Relaxed structures from a DFT study of a neutral C atom on N's site in H-covered GaN(0001)-2×2 with N adatoms

They can include metastable forms and reference structures, such as a clean host or a free molecule. Learned potentials proposed many of the starting structures, and made any amorphous part.

A slab (B3CF9Ga60H15N62, net moment 1 μB), relaxed in r2SCAN+rVV10 with the first 45 atoms held:
150
Lattice="11.0051 0 0 -5.5026 9.5307 0 0 0 27.5" pbc="T T F"
F 0.544 0.077 6
F 2.546 1.078 6
F 7.915 2.021 6
F 6.047 3.254 6
F 8.049 4.255 6
F 2.412 5.198 6
F 0.545 6.431 6
F 2.546 7.432 6
F -3.091 8.375 6
B 1.834 0 6.457
B 7.337 3.177 6.457
B 1.834 6.354 6.457
H 7.337 0 6.987
H -0.917 1.588 6.987
H 4.586 1.588 6.987
H 1.834 3.177 6.987
H -0.917 4.765 6.987
H 4.585 4.765 6.987
H -3.668 6.354 6.987
H -0.917 7.942 6.987
H 4.585 7.942 6.987
N 1.834 0 7.997
N 7.337 0 7.997
N -0.917 1.588 7.997
N 4.586 1.588 7.997
N 1.834 3.177 7.997
N 7.337 3.177 7.997
N -0.917 4.765 7.997
N 4.585 4.765 7.997
N -3.668 6.354 7.997
N 1.834 6.354 7.997
N -0.917 7.942 7.997
N 4.585 7.942 7.997
Ga 3.668 0 8.635
Ga 9.171 0 8.635
Ga 0.917 1.588 8.635
Ga 6.42 1.588 8.635
Ga -1.834 3.177 8.635
Ga 3.668 3.177 8.635
Ga 0.917 4.765 8.635
Ga 6.42 4.765 8.635
Ga -1.834 6.354 8.635
Ga 3.668 6.354 8.635
Ga -4.585 7.942 8.635
Ga 0.917 7.942 8.635
N 3.674 0.002 10.577
N 9.174 0.001 10.567
N 0.914 1.596 10.584
N 6.416 1.584 10.577
N -1.828 3.177 10.576
N 3.668 3.177 10.569
N 0.915 4.758 10.576
N 6.414 4.771 10.584
N -1.836 6.352 10.567
N 3.676 6.353 10.576
N 0.915 7.946 10.582
N 6.417 7.936 10.576
Ga 7.34 0.004 11.225
Ga 4.585 1.59 11.227
Ga 10.085 1.591 11.233
Ga 1.837 3.181 11.235
Ga 7.34 3.176 11.215
Ga -0.916 4.763 11.224
Ga 4.58 4.765 11.235
Ga 1.838 6.347 11.215
Ga -3.669 6.357 11.233
Ga -0.922 7.942 11.225
Ga 4.587 7.94 11.224
Ga -3.669 9.528 11.214
N 7.349 0.009 13.163
N 4.583 1.593 13.168
N 10.08 1.59 13.176
N 1.845 3.187 13.179
N 7.343 3.174 13.164
N -0.916 4.765 13.159
N 4.571 4.761 13.179
N 1.842 6.341 13.164
N -3.666 6.361 13.176
N -0.931 7.936 13.163
N 4.585 7.941 13.159
N -3.669 9.524 13.164
Ga 3.669 0.004 13.809
Ga 0.92 1.592 13.788
Ga 6.416 1.59 13.809
Ga -1.828 3.191 13.828
Ga 3.673 3.169 13.848
Ga 0.903 4.765 13.829
Ga 6.415 4.764 13.788
Ga -1.829 6.337 13.827
Ga 3.675 6.366 13.829
Ga 0.918 7.941 13.765
Ga 6.405 7.944 13.828
Ga 3.68 9.518 13.827
N 0.923 1.602 15.708
N 6.405 4.767 15.708
N 0.916 7.945 15.673
N 3.675 0.007 15.758
N 6.411 1.586 15.758
N -1.824 3.202 15.779
N 3.68 3.156 15.822
N 0.887 4.763 15.78
N -1.826 6.322 15.775
N 3.686 6.379 15.78
N 6.393 7.946 15.779
N 3.691 9.508 15.775
Ga -0.895 7.929 16.349
Ga 1.834 9.505 16.349
Ga 1.822 0.019 16.366
Ga -0.899 1.592 16.366
Ga 1.806 3.177 16.4
Ga 7.326 3.197 16.366
Ga 4.6 4.789 16.4
Ga 7.325 6.34 16.366
Ga 1.823 6.374 16.361
Ga 4.609 1.548 16.461
Ga -0.918 4.766 16.543
Ga 4.585 7.943 16.541
N 1.804 6.407 18.229
N -0.881 7.927 18.245
N 1.83 9.492 18.245
N 1.814 0.052 18.267
N -0.864 1.604 18.266
N 1.821 3.175 18.344
N 7.302 3.221 18.266
N 4.593 4.776 18.345
N 7.296 6.316 18.266
N 4.624 1.521 18.637
N -0.93 4.766 18.685
N 4.591 7.953 18.687
Ga 3.662 3.187 18.775
Ga 9.101 0.145 19.025
Ga 0.912 1.59 19.034
Ga 6.616 1.574 19.016
Ga 9.086 3.043 19.033
Ga 6.42 4.77 19.034
Ga -1.925 6.487 19.025
Ga -4.427 7.949 19.033
Ga 0.917 7.941 18.981
Ga -1.919 9.353 19.016
Ga 1.063 4.836 19.155
Ga 3.535 6.265 19.156
N 8.26 1.585 20.239
N -2.751 7.935 20.239
C 2.483 5.232 20.548
H 0.893 1.549 20.604
H 6.466 4.766 20.604
H 0.884 7.998 20.554
H 8.252 1.58 21.255
H -2.743 7.94 21.255
H 2.557 5.103 21.627

A slab (B3CF9Ga60H15N62, net moment 1 μB), relaxed in r2SCAN+rVV10 with the first 45 atoms held:
150
Lattice="11.0051 0 0 -5.5026 9.5307 0 0 0 27.5" pbc="T T F"
F 0.544 0.077 6
F 2.546 1.078 6
F 7.915 2.021 6
F 6.047 3.254 6
F 8.049 4.255 6
F 2.412 5.198 6
F 0.545 6.431 6
F 2.546 7.432 6
F -3.091 8.375 6
B 1.834 0 6.457
B 7.337 3.177 6.457
B 1.834 6.354 6.457
H 7.337 0 6.987
H -0.917 1.588 6.987
H 4.586 1.588 6.987
H 1.834 3.177 6.987
H -0.917 4.765 6.987
H 4.585 4.765 6.987
H -3.668 6.354 6.987
H -0.917 7.942 6.987
H 4.585 7.942 6.987
N 1.834 0 7.997
N 7.337 0 7.997
N -0.917 1.588 7.997
N 4.586 1.588 7.997
N 1.834 3.177 7.997
N 7.337 3.177 7.997
N -0.917 4.765 7.997
N 4.585 4.765 7.997
N -3.668 6.354 7.997
N 1.834 6.354 7.997
N -0.917 7.942 7.997
N 4.585 7.942 7.997
Ga 3.668 0 8.635
Ga 9.171 0 8.635
Ga 0.917 1.588 8.635
Ga 6.42 1.588 8.635
Ga -1.834 3.177 8.635
Ga 3.668 3.177 8.635
Ga 0.917 4.765 8.635
Ga 6.42 4.765 8.635
Ga -1.834 6.354 8.635
Ga 3.668 6.354 8.635
Ga -4.585 7.942 8.635
Ga 0.917 7.942 8.635
N 3.675 0 10.575
N 9.172 0 10.569
N 0.913 1.594 10.584
N 6.417 1.583 10.575
N -1.827 3.176 10.577
N 3.668 3.177 10.567
N 0.914 4.76 10.576
N 6.417 4.771 10.584
N -1.834 6.353 10.568
N 3.675 6.354 10.576
N 0.914 7.948 10.583
N 6.417 7.936 10.576
Ga 7.338 0.004 11.231
Ga 4.586 1.587 11.224
Ga 10.084 1.59 11.233
Ga 1.836 3.181 11.231
Ga 7.339 3.172 11.215
Ga -0.916 4.763 11.225
Ga 4.581 4.766 11.231
Ga 1.836 6.35 11.215
Ga -3.668 6.357 11.232
Ga -0.921 7.944 11.23
Ga 4.587 7.941 11.225
Ga -3.665 9.527 11.215
N 7.344 0.009 13.172
N 4.585 1.589 13.157
N 10.078 1.587 13.178
N 1.841 3.186 13.172
N 7.342 3.167 13.164
N -0.918 4.765 13.163
N 4.575 4.764 13.171
N 1.839 6.345 13.165
N -3.662 6.362 13.176
N -0.928 7.94 13.171
N 4.586 7.944 13.163
N -3.662 9.522 13.163
Ga 3.676 0.013 13.828
Ga 0.922 1.587 13.781
Ga 6.403 1.589 13.828
Ga -1.833 3.188 13.826
Ga 3.677 3.164 13.834
Ga 0.906 4.765 13.824
Ga 6.419 4.761 13.78
Ga -1.826 6.343 13.828
Ga 3.674 6.364 13.823
Ga 0.917 7.942 13.779
Ga 6.409 7.946 13.825
Ga 3.673 9.519 13.83
N 0.926 1.587 15.699
N 6.418 4.759 15.697
N 0.916 7.946 15.695
N 3.685 0.022 15.771
N 6.391 1.587 15.773
N -1.824 3.197 15.785
N 3.683 3.155 15.774
N 0.891 4.766 15.778
N -1.821 6.329 15.78
N 3.682 6.379 15.776
N 6.398 7.944 15.782
N 3.682 9.508 15.785
Ga 1.841 0.017 16.371
Ga -0.89 1.588 16.361
Ga 1.836 3.163 16.371
Ga 7.318 3.182 16.371
Ga 4.599 4.762 16.37
Ga 7.327 6.331 16.36
Ga 1.824 6.374 16.359
Ga -0.901 7.946 16.369
Ga 1.819 9.52 16.369
Ga -0.915 4.764 16.519
Ga 4.588 7.941 16.519
Ga 4.582 1.59 16.59
N 1.818 0.028 18.279
N -0.859 1.586 18.261
N 1.803 3.154 18.273
N 7.321 3.21 18.28
N 4.626 4.795 18.271
N 7.316 6.305 18.26
N 1.814 6.396 18.258
N -0.875 7.907 18.27
N 1.834 9.483 18.275
C 4.568 1.598 18.734
N -0.918 4.756 18.708
N 4.598 7.946 18.708
Ga 9.116 0.137 19.041
Ga 0.936 1.591 19.012
Ga 9.108 3.024 19.045
Ga 1.085 4.777 19.042
Ga 6.41 4.762 19.011
Ga 3.58 6.223 19.039
Ga -1.921 6.471 19.04
Ga -4.412 7.924 19.045
Ga 0.917 7.935 19.006
Ga 6.619 1.567 19.102
Ga 3.595 3.336 19.089
Ga -1.893 9.349 19.096
N 8.302 1.578 20.26
N 2.739 4.798 20.256
N -2.757 7.897 20.258
H 0.911 1.587 20.586
H 6.427 4.772 20.585
H 0.922 7.935 20.581
H 8.309 1.58 21.276
H 2.737 4.799 21.272
H -2.763 7.894 21.274

A slab (B3CF9Ga60H15N62, net moment 1 μB), relaxed in r2SCAN+rVV10 with the first 45 atoms held:
150
Lattice="11.0051 0 0 -5.5026 9.5307 0 0 0 27.5" pbc="T T F"
F 0.544 0.077 6
F 2.546 1.078 6
F 7.915 2.021 6
F 6.047 3.254 6
F 8.049 4.255 6
F 2.412 5.198 6
F 0.545 6.431 6
F 2.546 7.432 6
F -3.091 8.375 6
B 1.834 0 6.457
B 7.337 3.177 6.457
B 1.834 6.354 6.457
H 7.337 0 6.987
H -0.917 1.588 6.987
H 4.586 1.588 6.987
H 1.834 3.177 6.987
H -0.917 4.765 6.987
H 4.585 4.765 6.987
H -3.668 6.354 6.987
H -0.917 7.942 6.987
H 4.585 7.942 6.987
N 1.834 0 7.997
N 7.337 0 7.997
N -0.917 1.588 7.997
N 4.586 1.588 7.997
N 1.834 3.177 7.997
N 7.337 3.177 7.997
N -0.917 4.765 7.997
N 4.585 4.765 7.997
N -3.668 6.354 7.997
N 1.834 6.354 7.997
N -0.917 7.942 7.997
N 4.585 7.942 7.997
Ga 3.668 0 8.635
Ga 9.171 0 8.635
Ga 0.917 1.588 8.635
Ga 6.42 1.588 8.635
Ga -1.834 3.177 8.635
Ga 3.668 3.177 8.635
Ga 0.917 4.765 8.635
Ga 6.42 4.765 8.635
Ga -1.834 6.354 8.635
Ga 3.668 6.354 8.635
Ga -4.585 7.942 8.635
Ga 0.917 7.942 8.635
N 3.673 0 10.576
N 9.172 0.001 10.569
N 0.914 1.595 10.584
N 6.417 1.582 10.576
N -1.827 3.175 10.576
N 3.668 3.177 10.568
N 0.914 4.759 10.576
N 6.417 4.771 10.583
N -1.834 6.353 10.568
N 3.675 6.354 10.575
N 0.913 7.948 10.583
N 6.417 7.938 10.577
Ga 7.339 0.004 11.23
Ga 4.586 1.586 11.224
Ga 10.086 1.59 11.235
Ga 1.835 3.181 11.231
Ga 7.34 3.172 11.214
Ga -0.917 4.763 11.224
Ga 4.581 4.767 11.23
Ga 1.837 6.35 11.214
Ga -3.668 6.359 11.23
Ga -0.922 7.944 11.23
Ga 4.586 7.941 11.225
Ga -3.667 9.529 11.218
N 7.346 0.008 13.171
N 4.585 1.587 13.161
N 10.082 1.587 13.179
N 1.842 3.188 13.173
N 7.344 3.166 13.162
N -0.92 4.765 13.16
N 4.575 4.764 13.171
N 1.84 6.345 13.162
N -3.664 6.365 13.171
N -0.931 7.941 13.171
N 4.584 7.942 13.162
N -3.666 9.526 13.17
Ga 3.671 0.01 13.828
Ga 0.923 1.595 13.793
Ga 6.409 1.587 13.822
Ga -1.829 3.186 13.828
Ga 3.677 3.164 13.827
Ga 0.903 4.768 13.822
Ga 6.422 4.763 13.775
Ga -1.83 6.342 13.826
Ga 3.673 6.364 13.825
Ga 0.916 7.941 13.775
Ga 6.406 7.945 13.827
Ga 3.678 9.518 13.832
N 0.928 1.606 15.718
N 6.423 4.761 15.689
N 0.912 7.943 15.688
N 3.675 0.017 15.781
N 6.397 1.582 15.772
N -1.822 3.191 15.781
N 3.69 3.15 15.776
N 0.884 4.771 15.772
N -1.829 6.33 15.775
N 3.678 6.371 15.782
N 6.39 7.946 15.779
N 3.686 9.506 15.782
Ga 1.82 0.02 16.384
Ga -0.891 1.586 16.383
Ga 1.842 3.192 16.391
Ga 7.325 3.187 16.365
Ga 4.612 4.76 16.359
Ga 7.32 6.337 16.363
Ga 1.816 6.374 16.359
Ga -0.902 7.937 16.365
Ga 1.827 9.508 16.363
Ga 4.592 1.573 16.516
Ga -0.932 4.763 16.517
Ga 4.584 7.938 16.524
N 1.796 -0.001 18.279
N -0.899 1.555 18.279
N 7.303 3.192 18.265
N 4.632 4.74 18.264
N 7.292 6.3 18.262
N 1.789 6.381 18.263
N -0.887 7.921 18.265
N 1.81 9.465 18.261
C 1.765 3.056 18.38
N 4.621 1.536 18.696
N -0.98 4.769 18.696
N 4.568 7.912 18.711
Ga 9.072 0.113 19.047
Ga 6.593 1.558 19.036
Ga 9.072 3.01 19.034
Ga 3.628 3.243 18.988
Ga 6.42 4.746 19.006
Ga 0.995 4.764 18.991
Ga 3.565 6.176 19
Ga -1.947 6.488 19.035
Ga -4.438 7.913 19.048
Ga 0.9 7.932 19.005
Ga -1.929 9.362 19.034
Ga 0.862 1.494 19.127
N 2.715 4.709 20.205
N 8.237 1.564 20.256
N -2.764 7.915 20.256
H 6.415 4.748 20.581
H 0.905 7.929 20.581
H 0.707 1.225 20.67
H 2.629 4.555 21.209
H 8.227 1.564 21.272
H -2.758 7.907 21.272

A slab (B3CF9Ga60H15N62, net moment 1 μB), relaxed in r2SCAN+rVV10 with the first 45 atoms held:
150
Lattice="11.0051 0 0 -5.5026 9.5307 0 0 0 27.5" pbc="T T F"
F 0.544 0.077 6
F 2.546 1.078 6
F 7.915 2.021 6
F 6.047 3.254 6
F 8.049 4.255 6
F 2.412 5.198 6
F 0.545 6.431 6
F 2.546 7.432 6
F -3.091 8.375 6
B 1.834 0 6.457
B 7.337 3.177 6.457
B 1.834 6.354 6.457
H 7.337 0 6.987
H -0.917 1.588 6.987
H 4.586 1.588 6.987
H 1.834 3.177 6.987
H -0.917 4.765 6.987
H 4.585 4.765 6.987
H -3.668 6.354 6.987
H -0.917 7.942 6.987
H 4.585 7.942 6.987
N 1.834 0 7.997
N 7.337 0 7.997
N -0.917 1.588 7.997
N 4.586 1.588 7.997
N 1.834 3.177 7.997
N 7.337 3.177 7.997
N -0.917 4.765 7.997
N 4.585 4.765 7.997
N -3.668 6.354 7.997
N 1.834 6.354 7.997
N -0.917 7.942 7.997
N 4.585 7.942 7.997
Ga 3.668 0 8.635
Ga 9.171 0 8.635
Ga 0.917 1.588 8.635
Ga 6.42 1.588 8.635
Ga -1.834 3.177 8.635
Ga 3.668 3.177 8.635
Ga 0.917 4.765 8.635
Ga 6.42 4.765 8.635
Ga -1.834 6.354 8.635
Ga 3.668 6.354 8.635
Ga -4.585 7.942 8.635
Ga 0.917 7.942 8.635
N 9.173 0.001 10.57
N 0.913 1.593 10.583
N 6.421 1.582 10.573
N -1.828 3.177 10.579
N 3.669 3.176 10.564
N 0.912 4.763 10.575
N 6.418 4.771 10.583
N -1.836 6.353 10.57
N 3.673 6.357 10.575
N 0.914 7.948 10.586
N 6.417 7.936 10.579
N -1.83 9.526 10.573
Ga 7.339 0.004 11.233
Ga 4.589 1.582 11.215
Ga 10.085 1.591 11.235
Ga 1.834 3.182 11.224
Ga 7.338 3.173 11.218
Ga -0.916 4.764 11.227
Ga 4.58 4.768 11.225
Ga 1.837 6.35 11.219
Ga -3.669 6.357 11.235
Ga -0.921 7.942 11.233
Ga 4.586 7.941 11.228
Ga -3.665 9.527 11.217
N 4.593 1.576 13.138
N 7.347 0.007 13.176
N 10.079 1.591 13.181
N 1.833 3.191 13.156
N 7.338 3.169 13.171
N -0.919 4.767 13.167
N 4.573 4.772 13.158
N 1.841 6.344 13.172
N -3.666 6.363 13.182
N -0.928 7.936 13.176
N 4.586 7.945 13.167
N -3.662 9.526 13.171
Ga 3.68 0.013 13.826
Ga 0.925 1.598 13.781
Ga 6.402 1.586 13.826
Ga -1.834 3.191 13.829
Ga 3.678 3.157 13.829
Ga 0.906 4.765 13.829
Ga 6.406 4.763 13.783
Ga -1.83 6.342 13.833
Ga 3.675 6.363 13.831
Ga 0.918 7.941 13.784
Ga 6.407 7.949 13.83
Ga 3.677 9.521 13.833
N 0.933 1.61 15.705
N 6.394 4.765 15.706
N 0.917 7.945 15.702
N 6.415 1.572 15.782
C 3.699 3.136 15.79
N -1.831 3.207 15.788
N 0.866 4.788 15.79
N -1.837 6.329 15.788
N 3.677 6.413 15.792
N 6.394 7.956 15.788
N -1.816 9.526 15.782
N 3.693 9.522 15.788
Ga 1.839 0.029 16.376
Ga -0.899 1.605 16.375
Ga 1.796 3.208 16.413
Ga 7.31 3.19 16.376
Ga 4.577 4.813 16.417
Ga 7.316 6.348 16.376
Ga 1.821 6.382 16.38
Ga -0.897 7.934 16.377
Ga 1.833 9.511 16.377
Ga 4.595 1.571 16.529
Ga -0.936 4.773 16.538
Ga 4.591 7.965 16.538
N 1.819 0.044 18.279
N -0.871 1.597 18.274
N 1.8 3.15 18.311
N 7.309 3.214 18.279
N 4.632 4.788 18.317
N 7.311 6.321 18.275
N 1.812 6.397 18.284
N -0.874 7.944 18.28
N 1.815 9.497 18.28
N -0.923 4.772 18.721
N 4.587 7.954 18.724
N 4.592 1.581 18.777
Ga 9.088 0.152 19.05
Ga 0.914 1.582 19.026
Ga 9.085 3.038 19.048
Ga 6.432 4.768 19.029
Ga -1.921 6.504 19.049
Ga -4.418 7.949 19.048
Ga 0.916 7.949 19.019
Ga 6.582 1.589 19.065
Ga 3.59 3.32 19.06
Ga 1.077 4.782 19.071
Ga 3.578 6.226 19.074
Ga -1.912 9.392 19.065
N 8.262 1.594 20.263
N 2.741 4.782 20.281
N -2.756 7.941 20.264
H 0.904 1.564 20.601
H 6.462 4.767 20.604
H 0.917 7.948 20.595
H 8.269 1.595 21.279
H 2.738 4.783 21.298
H -2.759 7.935 21.28

A slab (B3CF9Ga60H15N62, net moment 1 μB), relaxed in r2SCAN+rVV10 with the first 45 atoms held:
150
Lattice="11.0051 0 0 -5.5026 9.5307 0 0 0 27.5" pbc="T T F"
F 0.544 0.077 6
F 2.546 1.078 6
F 7.915 2.021 6
F 6.047 3.254 6
F 8.049 4.255 6
F 2.412 5.198 6
F 0.545 6.431 6
F 2.546 7.432 6
F -3.091 8.375 6
B 1.834 0 6.457
B 7.337 3.177 6.457
B 1.834 6.354 6.457
H 7.337 0 6.987
H -0.917 1.588 6.987
H 4.586 1.588 6.987
H 1.834 3.177 6.987
H -0.917 4.765 6.987
H 4.585 4.765 6.987
H -3.668 6.354 6.987
H -0.917 7.942 6.987
H 4.585 7.942 6.987
N 1.834 0 7.997
N 7.337 0 7.997
N -0.917 1.588 7.997
N 4.586 1.588 7.997
N 1.834 3.177 7.997
N 7.337 3.177 7.997
N -0.917 4.765 7.997
N 4.585 4.765 7.997
N -3.668 6.354 7.997
N 1.834 6.354 7.997
N -0.917 7.942 7.997
N 4.585 7.942 7.997
Ga 3.668 0 8.635
Ga 9.171 0 8.635
Ga 0.917 1.588 8.635
Ga 6.42 1.588 8.635
Ga -1.834 3.177 8.635
Ga 3.668 3.177 8.635
Ga 0.917 4.765 8.635
Ga 6.42 4.765 8.635
Ga -1.834 6.354 8.635
Ga 3.668 6.354 8.635
Ga -4.585 7.942 8.635
Ga 0.917 7.942 8.635
N 3.681 0.002 10.574
N 0.912 1.592 10.584
N 6.416 1.585 10.576
N -1.829 3.184 10.573
N 3.665 3.178 10.572
N 0.918 4.757 10.58
N 6.413 4.772 10.584
N -1.832 6.355 10.568
N 3.676 6.354 10.577
N 0.916 7.946 10.584
N 6.416 7.933 10.573
N 3.666 9.528 10.564
Ga 7.336 0.005 11.231
Ga 4.587 1.591 11.23
Ga 10.075 1.591 11.216
Ga 1.832 3.176 11.239
Ga 7.337 3.176 11.214
Ga -0.912 4.767 11.229
Ga 4.579 4.768 11.237
Ga 1.839 6.348 11.221
Ga -3.665 6.357 11.232
Ga -0.918 7.944 11.232
Ga 4.588 7.941 11.225
Ga -3.661 9.521 11.202
N 10.054 1.592 13.148
N -3.65 9.508 13.144
N 7.34 0.013 13.171
N 4.586 1.6 13.168
N 1.834 3.174 13.196
N 7.34 3.176 13.162
N -0.907 4.773 13.167
N 4.57 4.766 13.18
N 1.845 6.342 13.171
N -3.655 6.362 13.172
N -0.92 7.944 13.172
N 4.591 7.949 13.163
Ga 3.684 0.016 13.825
Ga 0.887 1.545 13.755
Ga 6.41 1.599 13.828
Ga -1.832 3.201 13.819
Ga 6.42 4.77 13.782
Ga -1.82 6.349 13.833
Ga 3.679 6.373 13.834
Ga 0.925 7.942 13.782
Ga 6.417 7.944 13.825
Ga 3.671 9.524 13.825
Ga 3.672 3.169 13.856
Ga 0.911 4.767 13.851
C 0.952 1.626 15.721
N 6.427 4.794 15.696
N 0.945 7.96 15.696
N 3.744 0.024 15.777
N 9.188 0.004 15.775
N 6.408 1.614 15.782
N 3.707 3.189 15.808
N -1.845 3.253 15.772
N 0.915 4.806 15.805
N -1.801 6.353 15.785
N 3.703 6.407 15.788
N -4.582 7.952 15.777
Ga 1.891 0.029 16.343
Ga -0.919 1.651 16.329
Ga 7.337 0.008 16.366
Ga 1.845 3.196 16.432
Ga 7.323 3.226 16.371
Ga 4.624 4.801 16.384
Ga -3.656 6.353 16.369
Ga 1.852 6.403 16.384
Ga -0.861 7.952 16.374
Ga 4.603 1.613 16.528
Ga -0.897 4.791 16.526
Ga 4.615 7.981 16.515
N -0.847 1.629 18.245
N 1.849 0.068 18.261
N 1.849 3.189 18.335
N 7.337 3.248 18.274
N 4.657 4.805 18.286
N -3.663 6.345 18.272
N 1.843 6.43 18.287
N -0.843 7.97 18.277
N 1.837 9.526 18.268
N 4.615 1.623 18.727
N -0.89 4.801 18.723
N 4.617 7.982 18.703
Ga 9.12 0.175 19.02
Ga 0.942 1.614 18.997
Ga 6.616 1.62 19.039
Ga 9.117 3.074 19.033
Ga 6.448 4.8 19.019
Ga -1.892 6.53 19.043
Ga -4.393 7.975 19.029
Ga 0.945 7.979 19.019
Ga -1.883 9.421 19.042
Ga 3.623 3.365 19.076
Ga 1.115 4.814 19.076
Ga 3.618 6.254 19.054
N 8.305 1.619 20.24
N 2.798 4.832 20.289
N -2.731 7.982 20.251
H 0.901 1.568 20.574
H 6.459 4.798 20.595
H 0.944 7.993 20.595
H 8.335 1.614 21.256
H 2.809 4.852 21.305
H -2.743 7.994 21.267

A slab (B3CF9Ga60H15N62, net moment 1 μB), relaxed in r2SCAN+rVV10 with the first 45 atoms held:
150
Lattice="11.0051 0 0 -5.5026 9.5307 0 0 0 27.5" pbc="T T F"
F 0.544 0.077 6
F 2.546 1.078 6
F 7.915 2.021 6
F 6.047 3.254 6
F 8.049 4.255 6
F 2.412 5.198 6
F 0.545 6.431 6
F 2.546 7.432 6
F -3.091 8.375 6
B 1.834 0 6.457
B 7.337 3.177 6.457
B 1.834 6.354 6.457
H 7.337 0 6.987
H -0.917 1.588 6.987
H 4.586 1.588 6.987
H 1.834 3.177 6.987
H -0.917 4.765 6.987
H 4.585 4.765 6.987
H -3.668 6.354 6.987
H -0.917 7.942 6.987
H 4.585 7.942 6.987
N 1.834 0 7.997
N 7.337 0 7.997
N -0.917 1.588 7.997
N 4.586 1.588 7.997
N 1.834 3.177 7.997
N 7.337 3.177 7.997
N -0.917 4.765 7.997
N 4.585 4.765 7.997
N -3.668 6.354 7.997
N 1.834 6.354 7.997
N -0.917 7.942 7.997
N 4.585 7.942 7.997
Ga 3.668 0 8.635
Ga 9.171 0 8.635
Ga 0.917 1.588 8.635
Ga 6.42 1.588 8.635
Ga -1.834 3.177 8.635
Ga 3.668 3.177 8.635
Ga 0.917 4.765 8.635
Ga 6.42 4.765 8.635
Ga -1.834 6.354 8.635
Ga 3.668 6.354 8.635
Ga -4.585 7.942 8.635
Ga 0.917 7.942 8.635
N 0.914 1.592 10.59
N 6.431 1.582 10.558
N -1.824 3.177 10.58
N 3.659 3.186 10.552
N 0.912 4.76 10.58
N 6.415 4.767 10.59
N -1.836 6.355 10.574
N 3.673 6.352 10.582
N 0.911 7.949 10.59
N 6.416 7.933 10.58
N -1.834 9.526 10.564
N 3.671 9.528 10.572
Ga 7.336 0.009 11.236
Ga 4.59 1.596 11.22
Ga 10.084 1.588 11.235
Ga 1.835 3.18 11.233
Ga 7.34 3.165 11.221
Ga -0.918 4.765 11.228
Ga 4.577 4.758 11.232
Ga 1.833 6.351 11.218
Ga 7.335 6.354 11.236
Ga 4.586 7.938 11.228
Ga -0.926 7.953 11.236
Ga -3.663 9.524 11.222
C 4.611 1.572 13.157
N 10.075 1.583 13.182
N 1.815 3.189 13.182
N 7.37 3.172 13.175
N 4.567 4.742 13.183
N -0.92 4.776 13.169
N 1.832 6.344 13.174
N -3.669 6.354 13.183
N 4.58 7.925 13.169
N -0.938 7.953 13.186
N -3.694 9.501 13.177
N 1.863 9.528 13.183
Ga 0.909 1.578 13.79
Ga 6.422 1.589 13.847
Ga -1.82 3.188 13.839
Ga 6.421 4.744 13.789
Ga 0.893 4.775 13.84
Ga -1.839 6.342 13.844
Ga 3.661 6.358 13.838
Ga 6.394 7.926 13.841
Ga 0.913 7.951 13.79
Ga 3.682 9.51 13.843
Ga 3.627 0.018 13.873
Ga 3.628 3.162 13.868
N 0.915 1.578 15.709
N 6.421 4.755 15.707
N 0.916 7.936 15.708
N 3.667 0.004 15.825
N 6.415 1.581 15.819
N 3.673 3.15 15.813
N -1.816 3.194 15.795
N 0.89 4.759 15.794
N -1.822 6.324 15.796
N 3.679 6.365 15.79
N 6.39 7.931 15.797
N 3.686 9.496 15.798
Ga 1.812 0.008 16.398
Ga -0.899 1.58 16.383
Ga 1.812 3.149 16.391
Ga 7.333 3.188 16.391
Ga 4.611 4.76 16.384
Ga 7.325 6.327 16.383
Ga 1.823 6.364 16.382
Ga -0.895 7.931 16.389
Ga 1.829 9.504 16.39
Ga 4.595 1.575 16.532
Ga -0.917 4.758 16.542
Ga 4.585 7.931 16.542
N 1.805 0.03 18.298
N -0.875 1.579 18.285
N 1.808 3.128 18.29
N 7.318 3.211 18.293
N 4.63 4.756 18.284
N 7.315 6.307 18.284
N 1.813 6.381 18.282
N -0.871 7.931 18.291
N 1.814 9.479 18.293
N 4.586 1.579 18.729
N -0.916 4.757 18.727
N 4.585 7.931 18.727
Ga 0.911 1.581 19.033
Ga 6.42 4.759 19.027
Ga 0.919 7.93 19.029
Ga 9.088 0.134 19.059
Ga 6.587 1.579 19.055
Ga 9.089 3.024 19.06
Ga 3.586 3.31 19.053
Ga 1.084 4.758 19.057
Ga 3.585 6.2 19.055
Ga -1.917 6.488 19.058
Ga -4.42 7.93 19.061
Ga -1.918 9.377 19.055
N 8.257 1.579 20.272
N 2.753 4.757 20.268
N -2.751 7.928 20.272
H 0.904 1.589 20.608
H 6.411 4.768 20.603
H 0.921 7.919 20.605
H 8.256 1.578 21.288
H 2.754 4.758 21.284
H -2.75 7.927 21.288
